Relaxed structures from a DFT study of CH on S's site in free-standing monolayer 1T-SnS2

They can include metastable forms and reference structures, such as a clean host or a free molecule. Learned potentials proposed many of the starting structures, and made any amorphous part.

A slab (CHS71Sn36, net moment 1 μB), relaxed in HSE06:
109
Lattice="21.9573 0 0 -10.9787 19.0156 0 0 0 19" pbc="T T F"
S 1.865 1.017 7.694
S -0.016 4.279 7.692
S 20.089 1.034 7.778
S 5.508 1.056 7.808
S 3.67 4.233 7.762
S 7.321 4.227 7.834
S -1.846 7.409 7.815
S 1.839 7.411 7.81
S 5.49 7.397 7.835
S -3.662 10.567 7.846
S 0.001 10.572 7.842
S -5.487 13.729 7.844
S 12.804 13.735 7.848
S -7.315 16.883 7.812
S -3.651 16.9 7.839
S 9.156 1.058 7.852
S 12.813 1.057 7.869
S 16.465 1.058 7.864
S 10.983 4.225 7.86
S 14.649 4.223 7.866
S 18.318 4.214 7.852
S 9.15 7.396 7.852
S 12.809 7.393 7.858
S 16.467 7.391 7.851
S 3.664 10.569 7.855
S 7.319 10.568 7.861
S 10.977 10.566 7.858
S 14.637 10.563 7.852
S -1.826 13.735 7.852
S 1.835 13.737 7.862
S 5.492 13.737 7.869
S 9.151 13.744 7.865
S 0.006 16.905 7.861
S 3.663 16.905 7.87
S 7.318 16.9 7.863
S 10.978 16.929 7.854
Sn 1.782 3.143 9.077
Sn -0.005 6.338 9.222
Sn -7.322 19.012 9.221
Sn 10.982 0.001 9.313
Sn 14.646 0.002 9.322
Sn 18.313 0.009 9.302
Sn 0.02 0.068 9.267
Sn -1.759 3.154 9.257
Sn 5.471 3.164 9.253
Sn 9.143 3.169 9.3
Sn 12.815 3.17 9.315
Sn 16.491 3.166 9.315
Sn -3.65 6.328 9.289
Sn 3.646 6.325 9.255
Sn 7.313 6.335 9.287
Sn 10.979 6.338 9.305
Sn 14.644 6.336 9.307
Sn -5.487 9.505 9.298
Sn -1.828 9.508 9.287
Sn 1.828 9.509 9.289
Sn 5.487 9.503 9.302
Sn 9.148 9.508 9.306
Sn 12.809 9.508 9.304
Sn -7.32 12.681 9.296
Sn -3.659 12.678 9.298
Sn 0.002 12.678 9.303
Sn 3.662 12.679 9.315
Sn 7.323 12.682 9.315
Sn 10.979 12.683 9.306
Sn -5.489 15.848 9.283
Sn -1.828 15.847 9.301
Sn 1.834 15.849 9.316
Sn -9.153 15.86 9.286
Sn 5.495 15.852 9.322
Sn 9.157 15.867 9.313
Sn -3.659 19.014 9.286
C -0.077 2.068 10.214
S 3.562 2.116 10.646
S 1.784 5.195 10.647
S 7.283 2.116 10.731
S 18.334 2.112 10.745
S -1.793 5.28 10.706
S 5.458 5.263 10.713
S 9.135 5.28 10.748
S -3.65 8.445 10.739
S 0.005 8.43 10.716
S 3.644 8.417 10.734
S 7.31 8.44 10.749
S -5.488 11.622 10.747
S -1.828 11.616 10.746
S -7.319 14.802 10.736
S -3.664 14.794 10.744
S -9.13 17.991 10.706
S -5.504 17.974 10.713
S 9.163 17.987 10.747
S 10.969 2.116 10.759
S 14.647 2.118 10.767
S 12.808 5.284 10.76
S 16.483 5.284 10.754
S 10.977 8.45 10.756
S 14.642 8.452 10.753
S 1.829 11.613 10.753
S 5.488 11.61 10.761
S 9.151 11.62 10.759
S 12.811 11.624 10.752
S -0.002 14.789 10.757
S 3.661 14.789 10.767
S 7.328 14.794 10.766
S 10.988 14.802 10.753
S -1.837 17.962 10.75
S 1.829 17.961 10.767
S 5.5 17.965 10.764
H -0.04 2.095 11.308

A slab (CHS71Sn36, charge -1), relaxed in r2SCAN+rVV10:
109
Lattice="21.931 0 0 -10.9655 18.9928 0 0 0 19" pbc="T T F"
S 1.899 1.013 7.704
S 20.037 1.015 7.702
S 0 4.301 7.7
S 5.511 1.057 7.819
S 9.143 1.057 7.843
S 12.787 1.057 7.839
S 16.421 1.058 7.811
S 3.628 4.203 7.845
S 14.626 4.222 7.847
S 18.305 4.204 7.842
S -1.843 7.409 7.811
S 1.845 7.409 7.811
S 5.481 7.379 7.848
S 16.45 7.381 7.847
S -3.66 10.557 7.838
S 0 10.561 7.824
S 3.661 10.556 7.835
S -5.482 13.712 7.842
S -1.829 13.718 7.834
S 1.829 13.717 7.83
S 5.483 13.711 7.836
S 9.144 13.722 7.849
S -7.298 16.858 7.82
S -3.649 16.879 7.832
S -0.001 16.885 7.834
S 3.648 16.879 7.825
S 7.3 16.857 7.812
S 10.967 16.914 7.847
S 7.304 4.221 7.852
S 10.965 4.222 7.854
S 9.138 7.385 7.858
S 12.793 7.386 7.857
S 7.313 10.55 7.851
S 10.966 10.553 7.858
S 14.619 10.552 7.854
S 12.79 13.722 7.852
Sn 3.633 0.014 9.244
Sn 18.3 0.014 9.236
Sn 0.001 6.306 9.235
Sn 7.302 0.003 9.3
Sn 10.966 0.002 9.305
Sn 14.631 0.003 9.292
Sn 0.002 0.129 9.264
Sn -1.716 3.102 9.263
Sn 1.715 3.103 9.26
Sn 5.445 3.156 9.305
Sn 9.128 3.164 9.315
Sn 12.803 3.164 9.311
Sn 16.486 3.157 9.298
Sn -3.628 6.303 9.297
Sn 3.629 6.303 9.3
Sn 7.298 6.324 9.317
Sn 10.966 6.329 9.321
Sn 14.633 6.324 9.315
Sn -5.476 9.489 9.31
Sn -1.825 9.487 9.291
Sn 1.826 9.488 9.29
Sn 5.477 9.489 9.309
Sn 9.137 9.498 9.32
Sn 12.795 9.498 9.321
Sn -7.313 12.671 9.314
Sn -3.657 12.661 9.304
Sn 0 12.659 9.293
Sn 3.658 12.661 9.299
Sn 7.314 12.671 9.309
Sn 10.966 12.677 9.318
Sn -5.49 15.834 9.3
Sn -1.83 15.829 9.297
Sn 1.831 15.829 9.293
Sn 5.49 15.834 9.291
Sn -9.149 15.865 9.304
Sn 9.149 15.865 9.301
C 0 2.112 10.206
S 3.635 2.089 10.739
S 18.294 2.088 10.734
S -1.799 5.272 10.733
S 1.799 5.272 10.735
S 0.001 8.429 10.735
S -5.493 17.944 10.744
S 5.494 17.944 10.735
S -9.129 17.966 10.74
S 9.127 17.966 10.736
S 7.303 2.111 10.77
S 10.967 2.111 10.775
S 14.63 2.11 10.763
S 5.472 5.271 10.775
S 9.136 5.275 10.783
S 12.797 5.274 10.781
S 16.46 5.27 10.771
S -3.65 8.434 10.763
S 3.651 8.436 10.763
S 7.307 8.441 10.781
S 10.966 8.441 10.787
S 14.624 8.439 10.78
S -5.482 11.606 10.774
S -1.825 11.605 10.76
S 1.827 11.605 10.758
S 5.483 11.607 10.77
S 9.137 11.61 10.781
S 12.793 11.609 10.783
S -7.315 14.778 10.77
S -3.655 14.773 10.765
S 0.002 14.772 10.758
S 3.657 14.774 10.759
S 7.314 14.779 10.763
S 10.965 14.784 10.775
S -1.827 17.937 10.766
S 1.831 17.937 10.761
H 0.004 2.116 11.3

A slab (CHS71Sn36, charge -2, net moment 1 μB), relaxed in r2SCAN+rVV10:
109
Lattice="21.931 0 0 -10.9655 18.9928 0 0 0 19" pbc="T T F"
S 1.894 1.019 7.7
S 20.034 1.017 7.704
S 0 4.305 7.704
S 12.788 1.047 7.845
S 5.51 1.053 7.819
S 9.141 1.059 7.847
S 16.419 1.059 7.819
S 3.619 4.213 7.848
S 14.637 4.227 7.849
S 18.296 4.211 7.846
S -1.844 7.412 7.821
S 1.846 7.404 7.82
S 16.453 7.372 7.85
S -3.649 10.563 7.846
S -0.009 10.567 7.84
S 3.669 10.561 7.849
S -5.483 13.716 7.848
S -1.827 13.707 7.845
S 1.826 13.719 7.848
S 5.483 13.703 7.848
S -7.293 16.863 7.82
S -3.659 16.887 7.837
S 0.011 16.89 7.844
S 3.638 16.885 7.838
S 7.306 16.86 7.819
S 10.956 16.922 7.849
S 7.311 4.228 7.852
S 10.953 4.231 7.853
S 5.477 7.384 7.855
S 9.138 7.375 7.857
S 12.793 7.389 7.858
S 7.299 10.561 7.857
S 10.977 10.56 7.857
S 14.607 10.56 7.854
S 9.139 13.727 7.855
S 12.789 13.716 7.852
Sn 3.63 0.016 9.242
Sn 18.296 0.014 9.242
Sn 0 6.31 9.244
Sn 7.3 0.005 9.305
Sn 10.964 0.005 9.315
Sn 14.628 0.005 9.304
Sn 0.001 0.131 9.264
Sn -1.717 3.103 9.263
Sn 1.715 3.103 9.262
Sn 5.445 3.16 9.307
Sn 9.127 3.167 9.317
Sn 12.801 3.167 9.316
Sn 16.483 3.16 9.304
Sn -3.631 6.306 9.305
Sn 3.628 6.307 9.309
Sn 7.298 6.327 9.321
Sn 10.964 6.332 9.321
Sn 14.632 6.327 9.318
Sn -5.478 9.491 9.317
Sn -1.827 9.491 9.306
Sn 1.825 9.492 9.307
Sn 5.477 9.491 9.32
Sn 9.136 9.5 9.324
Sn 12.793 9.5 9.322
Sn -7.315 12.673 9.318
Sn -3.658 12.664 9.316
Sn -0.001 12.662 9.312
Sn 3.656 12.664 9.319
Sn 7.313 12.673 9.321
Sn 10.963 12.677 9.321
Sn -5.49 15.837 9.306
Sn -1.831 15.832 9.31
Sn 1.828 15.831 9.311
Sn 5.487 15.835 9.306
Sn -9.15 15.864 9.308
Sn 9.148 15.867 9.309
C 0.001 2.112 10.206
S 3.623 2.09 10.741
S 18.293 2.091 10.739
S -1.801 5.273 10.739
S 1.796 5.269 10.742
S -5.498 17.949 10.748
S -9.134 17.978 10.742
S 5.492 17.957 10.749
S 9.128 17.971 10.742
S 7.309 2.109 10.775
S 10.954 2.11 10.783
S 14.639 2.108 10.774
S 5.468 5.28 10.782
S 9.136 5.277 10.787
S 12.794 5.289 10.786
S 16.46 5.271 10.778
S -3.642 8.43 10.775
S -0.01 8.427 10.751
S 3.658 8.431 10.778
S 7.295 8.437 10.791
S 10.977 8.437 10.792
S 14.611 8.437 10.787
S -5.487 11.62 10.784
S -1.828 11.606 10.777
S 1.823 11.618 10.781
S 5.485 11.607 10.786
S 9.135 11.625 10.791
S 12.792 11.612 10.787
S -7.307 14.777 10.776
S -3.67 14.773 10.778
S 0.01 14.769 10.779
S 3.645 14.774 10.78
S 7.323 14.778 10.777
S 10.956 14.786 10.782
S 1.83 17.941 10.776
S -1.834 17.954 10.778
H 0.007 2.111 11.3

A slab (CHS71Sn36, charge +2, net moment 1 μB), relaxed in HSE06:
109
Lattice="21.9573 0 0 -10.9787 19.0156 0 0 0 19" pbc="T T F"
S 0.109 4.238 7.601
S 20.041 0.896 7.744
S 3.844 4.304 7.657
S 14.515 4.275 7.718
S 18.281 4.126 7.777
S -1.844 7.415 7.752
S 1.852 7.407 7.772
S 5.53 7.428 7.806
S 9.16 7.4 7.846
S 12.793 7.413 7.837
S 16.464 7.376 7.819
S -0.011 10.585 7.84
S 3.655 10.571 7.843
S 7.322 10.562 7.846
S 5.441 1.048 7.932
S 12.813 1.046 7.923
S 9.133 1.051 7.932
S 7.36 4.222 7.86
S 10.961 4.22 7.871
S -3.679 10.588 7.858
S 10.984 10.565 7.862
S 14.635 10.577 7.876
S 5.464 13.721 7.871
S 9.15 13.696 7.853
S -5.516 13.773 7.928
S -1.854 13.758 7.909
S 1.813 13.752 7.895
S 12.803 13.766 7.918
S 7.283 16.845 7.869
S -0.017 16.911 7.935
S 3.653 16.918 7.931
S 1.654 1.091 8.015
S 16.524 1.056 7.959
S -3.696 16.916 7.951
S -7.375 16.956 7.985
S 10.965 16.954 7.972
Sn -1.674 3.171 8.868
Sn 2.084 3.308 8.965
Sn 16.251 3.258 9.064
Sn -3.64 6.356 9.228
Sn -0.001 6.396 9.174
Sn 3.708 6.399 9.213
Sn 5.566 3.174 9.309
Sn 12.747 3.165 9.323
Sn 7.34 6.355 9.294
Sn 10.972 6.35 9.308
Sn 14.611 6.379 9.26
Sn -5.491 9.525 9.302
Sn -1.838 9.533 9.271
Sn 1.826 9.534 9.273
Sn 5.493 9.519 9.293
Sn 9.152 9.51 9.309
Sn 12.807 9.516 9.315
Sn 7.299 12.644 9.312
Sn -0.016 12.689 9.335
Sn 3.644 12.672 9.324
Sn 10.987 12.652 9.333
Sn 9.137 15.738 9.309
Sn 7.353 18.885 9.33
Sn 3.622 0.013 9.449
Sn 9.154 3.172 9.355
Sn -3.677 12.695 9.354
Sn 14.625 12.691 9.358
Sn -1.851 15.849 9.391
Sn 1.81 15.841 9.375
Sn 5.47 15.802 9.352
Sn -5.516 15.863 9.414
Sn 12.767 15.858 9.417
Sn -3.677 19.013 9.393
Sn -0.021 19.006 9.386
Sn 3.638 18.994 9.402
Sn 21.777 0.008 9.493
S -1.784 5.198 10.53
C 20.798 1.887 10.614
S 1.782 5.181 10.575
S 16.522 5.179 10.643
S 3.598 2.229 10.711
S 14.698 2.171 10.739
S 5.459 5.299 10.708
S 12.842 5.282 10.736
S -3.645 8.412 10.716
S -0.001 8.419 10.693
S 3.633 8.42 10.72
S 7.31 8.446 10.749
S 7.312 2.135 10.819
S 10.983 2.124 10.82
S 9.15 5.297 10.773
S 10.987 8.443 10.763
S 14.665 8.421 10.751
S -5.494 11.608 10.79
S -1.837 11.597 10.772
S 1.817 11.603 10.766
S 5.467 11.589 10.767
S 9.139 11.602 10.767
S 12.813 11.595 10.793
S 7.293 14.724 10.777
S 10.956 14.735 10.814
S -7.351 14.809 10.847
S -3.677 14.789 10.838
S -0.012 14.78 10.821
S 3.65 14.78 10.806
S -1.846 17.966 10.845
S 1.821 17.964 10.844
S 5.516 17.979 10.816
S 9.081 17.72 10.851
S -5.517 17.991 10.87
S -9.238 18.055 10.885
S 19.219 1.568 11.212
H -0.55 2.344 11.399

A slab (CHS71Sn36, charge +1, net moment 2 μB), relaxed in HSE06:
109
Lattice="21.9573 0 0 -10.9787 19.0156 0 0 0 19" pbc="T T F"
S 1.837 1.048 7.675
S 20.114 1.049 7.679
S -0.004 4.235 7.675
S 3.677 4.235 7.723
S 18.277 4.234 7.733
S 10.976 16.88 7.732
S 5.491 1.058 7.781
S 9.149 1.055 7.819
S 12.809 1.056 7.824
S 16.463 1.059 7.79
S 7.323 4.226 7.79
S 10.98 4.224 7.811
S 14.634 4.226 7.8
S -1.836 7.394 7.784
S 1.831 7.396 7.779
S 5.492 7.398 7.788
S 9.152 7.396 7.802
S 12.808 7.395 7.807
S 16.464 7.397 7.798
S -3.662 10.564 7.82
S -0.002 10.565 7.817
S 3.658 10.565 7.817
S 7.319 10.566 7.809
S 10.979 10.563 7.806
S 14.638 10.564 7.814
S -5.491 13.732 7.821
S -1.831 13.733 7.832
S 1.828 13.734 7.832
S 5.489 13.735 7.822
S 9.148 13.73 7.798
S 12.808 13.729 7.797
S -7.323 16.898 7.784
S -3.66 16.901 7.819
S 0 16.902 7.834
S 3.658 16.902 7.824
S 7.319 16.898 7.789
Sn 1.836 3.173 9.073
Sn 20.12 3.171 9.081
Sn 10.976 19.008 9.08
Sn 5.493 3.171 9.219
Sn 16.463 3.17 9.23
Sn 3.663 6.341 9.217
Sn 7.322 6.34 9.242
Sn 18.292 6.341 9.226
Sn -0.001 6.35 9.207
Sn 9.147 15.841 9.229
Sn 12.807 15.841 9.226
Sn -7.31 19.009 9.207
Sn 7.309 19.009 9.215
Sn 10.978 -0.002 9.28
Sn 9.149 3.17 9.258
Sn 12.807 3.17 9.265
Sn 10.978 6.339 9.257
Sn 14.634 6.34 9.253
Sn -1.83 9.512 9.261
Sn 1.828 9.513 9.26
Sn 5.49 9.508 9.256
Sn 9.149 9.507 9.256
Sn 12.807 9.507 9.26
Sn 16.466 9.508 9.263
Sn -3.66 12.677 9.278
Sn -0.001 12.678 9.282
Sn 3.658 12.678 9.277
Sn 7.319 12.675 9.262
Sn 10.978 12.673 9.251
Sn 14.636 12.676 9.263
Sn -5.486 15.844 9.262
Sn -1.829 15.845 9.283
Sn 1.827 15.845 9.286
Sn 5.484 15.845 9.268
Sn -3.657 19.012 9.262
Sn 3.655 19.012 9.269
C 0.001 2.112 10.228
S 3.571 2.117 10.625
S 18.385 2.116 10.635
S -1.788 5.204 10.63
S 1.789 5.204 10.625
S -9.196 18.034 10.63
S 9.195 18.033 10.634
S 7.286 2.116 10.699
S 10.976 2.117 10.72
S 14.668 2.116 10.708
S 5.461 5.267 10.673
S 9.137 5.281 10.704
S 12.815 5.281 10.71
S 16.495 5.267 10.685
S -3.646 8.422 10.703
S 0 8.423 10.695
S 3.646 8.421 10.697
S 7.312 8.443 10.702
S 14.643 8.445 10.71
S 10.977 8.451 10.709
S -5.493 11.619 10.721
S -1.831 11.61 10.726
S 1.83 11.61 10.725
S 5.492 11.616 10.718
S 9.151 11.627 10.708
S 12.805 11.628 10.71
S -7.338 14.816 10.704
S -3.67 14.794 10.727
S -0.002 14.788 10.736
S 3.666 14.792 10.729
S 7.336 14.814 10.707
S 10.978 14.82 10.684
S -5.515 17.973 10.696
S -1.84 17.964 10.727
S 1.835 17.964 10.731
S 5.513 17.972 10.704
H 0.007 2.116 11.325

A slab (CHS71Sn36, charge +1), relaxed in HSE06:
109
Lattice="21.9573 0 0 -10.9787 19.0156 0 0 0 19" pbc="T T F"
S 0.141 4.283 7.605
S 20.027 0.83 7.74
S 3.869 4.302 7.721
S 18.299 4.138 7.833
S -1.839 7.443 7.795
S 1.869 7.415 7.826
S 7.386 4.213 7.945
S 14.595 4.234 7.875
S 5.551 7.421 7.874
S 9.189 7.386 7.929
S 12.831 7.387 7.935
S 16.487 7.368 7.906
S -3.672 10.6 7.919
S 0 10.596 7.893
S 3.67 10.566 7.905
S 7.341 10.554 7.918
S 11.006 10.554 7.941
S 5.473 13.711 7.943
S 9.166 13.698 7.94
S 5.447 1.044 8.015
S 9.147 1.048 8.022
S 12.825 1.041 8.025
S 16.503 1.033 8.035
S 11.006 4.205 7.976
S 14.65 10.572 7.95
S 1.819 13.749 7.958
S -5.512 13.782 8
S -1.849 13.765 7.975
S 12.813 13.77 8.003
S 7.283 16.834 7.962
S -3.693 16.92 8.03
S -0.014 16.912 8.013
S 3.649 16.902 8.001
S 1.633 1.088 8.122
S -7.377 16.962 8.074
S 10.976 16.972 8.088
Sn -1.644 3.115 8.835
Sn 2.074 3.314 8.999
Sn 16.375 3.206 9.233
Sn -0.004 6.388 9.208
Sn -3.6 6.346 9.304
Sn 3.714 6.391 9.273
Sn -1.826 9.533 9.322
Sn 1.835 9.529 9.326
Sn 5.573 3.168 9.386
Sn 9.182 3.165 9.445
Sn 12.808 3.153 9.44
Sn 7.36 6.346 9.369
Sn 11.006 6.335 9.4
Sn 14.66 6.347 9.368
Sn -5.471 9.518 9.372
Sn 5.507 9.511 9.358
Sn 9.173 9.5 9.383
Sn 12.833 9.501 9.392
Sn 7.313 12.641 9.385
Sn -7.327 12.694 9.43
Sn -3.671 12.699 9.418
Sn -0.006 12.688 9.394
Sn 3.656 12.667 9.387
Sn 11.001 12.651 9.412
Sn 1.823 15.837 9.444
Sn 5.485 15.801 9.432
Sn 9.147 15.751 9.405
Sn 7.362 18.905 9.426
Sn 3.592 0.025 9.537
Sn 7.301 -0.001 9.476
Sn -5.521 15.873 9.493
Sn -1.845 15.852 9.464
Sn 12.756 15.877 9.519
Sn -0.005 19.002 9.476
Sn 3.662 18.979 9.487
Sn 21.695 0.032 9.658
C 20.713 1.899 10.563
S -1.754 5.234 10.574
S 1.795 5.181 10.617
S 0.018 8.424 10.736
S 3.606 2.246 10.777
S 16.564 5.193 10.753
S 5.474 5.3 10.775
S 12.864 5.278 10.845
S -3.626 8.429 10.779
S 3.646 8.414 10.778
S 7.327 8.438 10.818
S 11.007 8.436 10.842
S 14.689 8.418 10.832
S -1.825 11.6 10.828
S 1.828 11.596 10.822
S 5.476 11.571 10.832
S 9.154 11.584 10.839
S 7.327 2.136 10.899
S 11.005 2.117 10.915
S 14.732 2.142 10.861
S 9.168 5.292 10.858
S -5.483 11.611 10.855
S 12.83 11.581 10.866
S 7.294 14.69 10.859
S 10.967 14.707 10.904
S -7.343 14.804 10.925
S -3.671 14.79 10.907
S -0.005 14.774 10.886
S 3.653 14.758 10.874
S 1.825 17.948 10.924
S 5.499 17.936 10.894
S -5.518 17.998 10.948
S -1.843 17.962 10.924
S 9.033 17.665 10.967
S -9.238 18.049 10.986
S 18.987 1.707 11.07
H -0.709 2.36 11.395

A slab (CHS71Sn36, net moment 1 μB), relaxed in HSE06:
109
Lattice="21.9573 0 0 -10.9787 19.0156 0 0 0 19" pbc="T T F"
S 0.002 4.293 7.676
S 1.852 1.02 7.786
S 20.105 1.018 7.774
S 3.649 4.216 7.827
S 18.302 4.219 7.815
S -1.849 7.416 7.803
S 1.849 7.416 7.803
S -3.669 10.573 7.849
S -0.001 10.578 7.83
S 3.669 10.573 7.847
S 5.49 1.056 7.874
S 9.146 1.061 7.892
S 12.809 1.061 7.89
S 16.464 1.056 7.867
S 7.311 4.22 7.88
S 10.978 4.222 7.892
S 14.644 4.221 7.877
S 5.495 7.391 7.853
S 9.15 7.39 7.88
S 12.807 7.39 7.88
S 16.462 7.391 7.852
S 7.324 10.564 7.869
S 10.979 10.564 7.88
S 14.634 10.565 7.871
S -5.496 13.74 7.87
S -1.834 13.744 7.857
S 1.833 13.744 7.855
S 5.495 13.739 7.866
S 9.155 13.741 7.882
S 12.802 13.742 7.885
S -7.325 16.898 7.876
S -3.663 16.91 7.876
S -0.001 16.914 7.875
S 3.661 16.909 7.872
S 7.324 16.895 7.868
S 10.978 16.936 7.908
Sn -1.749 3.154 9.156
Sn 1.744 3.156 9.183
Sn 0.001 6.348 9.203
Sn 3.643 0.006 9.31
Sn 7.312 0.002 9.336
Sn 10.978 0.002 9.339
Sn 14.644 0.001 9.332
Sn 18.312 0.004 9.298
Sn 5.458 3.165 9.315
Sn 9.14 3.17 9.34
Sn 12.817 3.17 9.339
Sn 16.498 3.165 9.308
Sn -3.645 6.326 9.271
Sn 3.645 6.327 9.275
Sn 7.311 6.334 9.32
Sn 10.979 6.336 9.334
Sn 14.646 6.334 9.318
Sn -5.485 9.503 9.307
Sn -1.829 9.513 9.277
Sn 1.829 9.513 9.276
Sn 5.485 9.504 9.305
Sn 9.147 9.505 9.325
Sn 12.81 9.505 9.326
Sn -7.32 12.679 9.323
Sn -3.662 12.681 9.308
Sn 0 12.682 9.294
Sn 3.661 12.681 9.305
Sn 7.32 12.679 9.32
Sn 10.978 12.679 9.333
Sn -9.154 15.858 9.342
Sn -5.494 15.852 9.327
Sn -1.832 15.851 9.318
Sn 1.831 15.85 9.316
Sn 5.493 15.852 9.321
Sn 9.153 15.856 9.338
Sn -0.004 0.049 9.356
C 0.015 2.055 10.231
S 3.576 2.124 10.729
S 18.392 2.124 10.715
S -1.776 5.236 10.668
S 1.777 5.25 10.676
S 16.503 5.277 10.749
S -3.638 8.43 10.735
S -0.001 8.435 10.702
S 3.64 8.435 10.735
S -1.826 11.615 10.742
S 1.826 11.615 10.741
S 7.29 2.118 10.782
S 10.979 2.114 10.79
S 14.671 2.118 10.778
S 5.457 5.28 10.753
S 9.139 5.283 10.782
S 12.82 5.283 10.781
S 7.307 8.447 10.766
S 10.979 8.45 10.779
S 14.651 8.446 10.767
S -5.481 11.613 10.762
S 5.481 11.614 10.759
S 9.144 11.617 10.776
S 12.812 11.617 10.777
S -7.317 14.787 10.779
S -3.659 14.788 10.767
S 0 14.786 10.759
S 3.659 14.789 10.763
S 7.315 14.787 10.774
S 10.977 14.79 10.789
S -9.134 17.967 10.785
S -5.5 17.968 10.773
S -1.833 17.958 10.78
S 1.833 17.958 10.779
S 5.501 17.969 10.766
S 9.129 17.967 10.779
H 0.013 2.125 11.324

A slab (CHS71Sn36, net moment 1 μB), relaxed in HSE06:
109
Lattice="21.9573 0 0 -10.9787 19.0156 0 0 0 19" pbc="T T F"
S 0.148 4.304 7.639
S 19.997 0.85 7.721
S 3.872 4.314 7.747
S 18.307 4.212 7.896
S -1.85 7.449 7.863
S 1.859 7.422 7.874
S 5.55 7.422 7.921
S -0.007 10.6 7.933
S 3.664 10.567 7.949
S 5.443 1.052 8.026
S 7.391 4.218 7.99
S 9.199 7.378 7.998
S 12.846 7.361 8.039
S 16.47 7.379 7.992
S 7.339 10.549 7.963
S 11.004 10.542 7.988
S -3.686 10.607 7.955
S 14.642 10.574 7.992
S 1.808 13.747 7.996
S 5.461 13.708 7.98
S 9.158 13.683 7.959
S -5.522 13.783 8.016
S -1.859 13.769 7.999
S 12.803 13.767 8.015
S 7.266 16.809 7.967
S -3.702 16.925 8.046
S -0.031 16.918 8.049
S 16.438 0.985 8.089
S 1.643 1.097 8.102
S 9.138 1.052 8.061
S 12.802 1.051 8.105
S 11.032 4.203 8.077
S 14.671 4.188 8.125
S 3.626 16.899 8.058
S -7.382 16.961 8.068
S 10.969 16.968 8.068
Sn -1.674 3.142 8.826
Sn 2.063 3.323 9.007
Sn -0.02 6.398 9.27
Sn 3.705 6.396 9.314
Sn 5.563 3.171 9.41
Sn -3.619 6.333 9.399
Sn 7.36 6.345 9.421
Sn -5.479 9.511 9.424
Sn -1.838 9.535 9.363
Sn 1.826 9.533 9.369
Sn 5.502 9.512 9.402
Sn 9.172 9.497 9.436
Sn 7.305 12.644 9.418
Sn -3.681 12.7 9.439
Sn -0.017 12.692 9.426
Sn 3.647 12.671 9.429
Sn 10.994 12.654 9.437
Sn 9.131 15.76 9.401
Sn 7.313 18.914 9.393
Sn 3.577 0.029 9.526
Sn 7.293 0.005 9.495
Sn 9.185 3.166 9.5
Sn 11.019 6.327 9.497
Sn 14.681 6.328 9.515
Sn 12.833 9.496 9.452
Sn 14.621 12.694 9.451
Sn 1.811 15.841 9.486
Sn 5.469 15.81 9.469
Sn -5.532 15.877 9.499
Sn -1.854 15.857 9.485
Sn 12.743 15.885 9.513
Sn -0.008 19.009 9.527
Sn 21.674 0.041 9.616
Sn 12.835 3.146 9.578
Sn 16.486 3.146 9.601
Sn 3.654 18.993 9.564
C 20.71 1.906 10.543
S 1.803 5.186 10.649
S -1.734 5.248 10.655
S 3.583 2.243 10.784
S 5.463 5.298 10.811
S 0.025 8.441 10.787
S 3.644 8.419 10.821
S -3.613 8.469 10.836
S 7.295 2.134 10.93
S 9.142 5.294 10.924
S 7.316 8.442 10.867
S 10.989 8.453 10.911
S 14.666 8.472 10.91
S -5.492 11.632 10.885
S -1.831 11.617 10.859
S 1.82 11.601 10.861
S 5.471 11.574 10.872
S 9.147 11.594 10.875
S 12.815 11.607 10.899
S 3.645 14.747 10.917
S 7.292 14.692 10.881
S 10.957 14.723 10.907
S -7.358 14.817 10.93
S -3.687 14.798 10.922
S -0.024 14.769 10.917
S 9.018 17.679 10.942
S 5.508 17.912 10.942
S 10.952 2.107 10.989
S 12.831 5.293 10.981
S 16.557 5.405 10.967
S 1.798 17.919 10.977
S -5.539 18.003 10.95
S -1.867 17.959 10.953
S -9.252 18.053 10.966
S 19.018 1.665 11.099
S 14.569 2.044 11.066
H -0.696 2.372 11.361
